Relaxed surfaces of Sc2CoGe6 (Cmce)

Miller indices refer to the conventional cell with roughly a = 7.7 Å, b = 7.7 Å, c = 21.1 Å. A slab's termination, or an adsorbate's site, needn't be the most stable one. Unless it was free, the lattice is the bulk crystal's, which may come from another functional.

A (001) slab with C added as an adsorbate (1 C, 4 Co, 24 Ge and 8 Sc atoms), relaxed in RPBE with the first 27 atoms held:
37
Lattice="5.5864 0 0 -0.0271 5.5863 0 0 0 33.3961" pbc="T T F"
Ge 4.967 4.991 5.963
Ge 1.999 2.009 6.407
Ge 5.061 1.924 6.549
Ge 1.9 5.07 6.549
Co 3.534 3.551 7.2
Sc 3.559 0.698 8.705
Sc 0.681 3.562 8.705
Ge 0.743 0.747 8.829
Ge 3.516 3.533 9.535
Ge 1.986 1.995 10.822
Ge 4.898 4.922 11.183
Sc 4.809 2.124 11.9
Sc 2.101 4.82 11.9
Co 2.049 2.059 13.09
Ge 0.565 0.568 14.159
Ge 3.552 0.568 14.158
Ge 0.551 3.555 14.158
Ge 3.54 3.557 14.166
Ge 0.76 0.764 16.73
Ge 3.358 0.762 16.738
Ge 0.745 3.361 16.738
Ge 3.345 3.361 16.737
Co 4.828 4.852 17.806
Sc 4.907 2.026 18.996
Sc 2.003 4.917 18.996
Ge 2.119 2.129 19.713
Ge 4.765 4.789 20.074
Ge 0.689 0.74 21.403
Ge 3.291 3.511 21.741
Sc 3.497 0.782 22.165
Sc 0.495 3.43 22.498
Co 0.818 0.576 23.671
Ge 2.511 4.658 24.189
Ge 4.468 1.777 24.706
Ge 1.826 2.318 24.892
Ge 4.991 4.84 24.977
C 0.051 3.092 25.437

A (001) slab with C added as an adsorbate (1 C, 4 Co, 24 Ge and 8 Sc atoms), relaxed in RPBE with the first 27 atoms held:
37
Lattice="5.5864 0 0 -0.0271 5.5863 0 0 0 33.3961" pbc="T T F"
Ge 4.967 4.991 5.963
Ge 1.999 2.009 6.407
Ge 5.061 1.924 6.549
Ge 1.9 5.07 6.549
Co 3.534 3.551 7.2
Sc 3.559 0.698 8.705
Sc 0.681 3.562 8.705
Ge 0.743 0.747 8.829
Ge 3.516 3.533 9.535
Ge 1.986 1.995 10.822
Ge 4.898 4.922 11.183
Sc 4.809 2.124 11.9
Sc 2.101 4.82 11.9
Co 2.049 2.059 13.09
Ge 0.565 0.568 14.159
Ge 3.552 0.568 14.158
Ge 0.551 3.555 14.158
Ge 3.54 3.557 14.166
Ge 0.76 0.764 16.73
Ge 3.358 0.762 16.738
Ge 0.745 3.361 16.738
Ge 3.345 3.361 16.737
Co 4.828 4.852 17.806
Sc 4.907 2.026 18.996
Sc 2.003 4.917 18.996
Ge 2.119 2.129 19.713
Ge 4.765 4.789 20.074
Ge 0.718 0.721 21.341
Ge 3.52 3.537 21.872
Sc 3.442 0.783 22.382
Sc 0.766 3.446 22.382
Co 0.685 0.688 23.63
Ge 4.609 4.632 24.29
Ge 2.257 2.268 24.776
Ge 4.873 2.039 25.046
Ge 2.015 4.883 25.046
C 0.996 1.001 25.637

A (001) slab with C added as an adsorbate (1 C, 4 Co, 24 Ge and 8 Sc atoms), relaxed in RPBE with the first 27 atoms held:
37
Lattice="5.5864 0 0 -0.0271 5.5863 0 0 0 33.3961" pbc="T T F"
Ge 4.967 4.991 5.963
Ge 1.999 2.009 6.407
Ge 5.061 1.924 6.549
Ge 1.9 5.07 6.549
Co 3.534 3.551 7.2
Sc 3.559 0.698 8.705
Sc 0.681 3.562 8.705
Ge 0.743 0.747 8.829
Ge 3.516 3.533 9.535
Ge 1.986 1.995 10.822
Ge 4.898 4.922 11.183
Sc 4.809 2.124 11.9
Sc 2.101 4.82 11.9
Co 2.049 2.059 13.09
Ge 0.565 0.568 14.159
Ge 3.552 0.568 14.158
Ge 0.551 3.555 14.158
Ge 3.54 3.557 14.166
Ge 0.76 0.764 16.73
Ge 3.358 0.762 16.738
Ge 0.745 3.361 16.738
Ge 3.345 3.361 16.737
Co 4.828 4.852 17.806
Sc 4.907 2.026 18.996
Sc 2.003 4.917 18.996
Ge 2.119 2.129 19.713
Ge 4.765 4.789 20.074
Ge 0.713 0.716 21.368
Ge 3.471 3.336 21.737
Sc 3.441 0.551 22.386
Sc 0.757 3.542 22.401
Co 0.552 0.842 23.651
Ge 4.489 2.453 24.286
Ge 2.141 4.814 24.742
Ge 1.934 2.212 25.103
Ge 4.747 5.013 25.067
C 0.903 0.48 25.613

A (001) slab with CH3 added as an adsorbate (1 C, 4 Co, 24 Ge, 3 H and 8 Sc atoms), relaxed in RPBE with the first 27 atoms held:
40
Lattice="5.5864 0 0 -0.0271 5.5863 0 0 0 33.3961" pbc="T T F"
Ge 4.967 4.991 5.963
Ge 1.999 2.009 6.407
Ge 5.061 1.924 6.549
Ge 1.9 5.07 6.549
Co 3.534 3.551 7.2
Sc 3.559 0.698 8.705
Sc 0.681 3.562 8.705
Ge 0.743 0.747 8.829
Ge 3.516 3.533 9.535
Ge 1.986 1.995 10.822
Ge 4.898 4.922 11.183
Sc 4.809 2.124 11.9
Sc 2.101 4.82 11.9
Co 2.049 2.059 13.09
Ge 0.565 0.568 14.159
Ge 3.552 0.568 14.158
Ge 0.551 3.555 14.158
Ge 3.54 3.557 14.166
Ge 0.76 0.764 16.73
Ge 3.358 0.762 16.738
Ge 0.745 3.361 16.738
Ge 3.345 3.361 16.737
Co 4.828 4.852 17.806
Sc 4.907 2.026 18.996
Sc 2.003 4.917 18.996
Ge 2.119 2.129 19.713
Ge 4.765 4.789 20.074
Ge 0.748 0.695 21.393
Ge 3.487 3.407 21.865
Sc 3.508 0.648 22.268
Sc 0.724 3.454 22.265
Co 0.727 0.622 23.722
Ge 2.319 2.195 24.34
Ge 4.694 4.585 24.277
Ge 4.839 2.088 24.791
Ge 2.179 4.733 24.842
C 2.152 4.761 26.863
H 2.436 0.187 27.2
H 1.14 4.508 27.201
H 2.875 4.037 27.257

A (001) slab (4 Co, 24 Ge and 8 Sc atoms), relaxed in RPBE with the first 27 atoms held:
36
Lattice="5.5864 0 0 -0.0271 5.5863 0 0 0 33.3961" pbc="T T F"
Ge 4.967 4.991 5.963
Ge 1.999 2.009 6.407
Ge 5.061 1.924 6.549
Ge 1.9 5.07 6.549
Co 3.534 3.551 7.2
Sc 3.559 0.698 8.705
Sc 0.681 3.562 8.705
Ge 0.743 0.747 8.829
Ge 3.516 3.533 9.535
Ge 1.986 1.995 10.822
Ge 4.898 4.922 11.183
Sc 4.809 2.124 11.9
Sc 2.101 4.82 11.9
Co 2.049 2.059 13.09
Ge 0.565 0.568 14.159
Ge 3.552 0.568 14.158
Ge 0.551 3.555 14.158
Ge 3.54 3.557 14.166
Ge 0.76 0.764 16.73
Ge 3.358 0.762 16.738
Ge 0.745 3.361 16.738
Ge 3.345 3.361 16.737
Co 4.828 4.852 17.806
Sc 4.907 2.026 18.996
Sc 2.003 4.917 18.996
Ge 2.119 2.129 19.713
Ge 4.765 4.789 20.074
Ge 0.742 0.739 21.362
Ge 3.527 3.538 22.067
Sc 3.491 0.767 22.195
Sc 0.756 3.489 22.193
Co 0.758 0.753 23.696
Ge 4.709 2.273 24.352
Ge 2.258 4.711 24.351
Ge 4.782 4.797 24.493
Ge 2.192 2.194 24.933
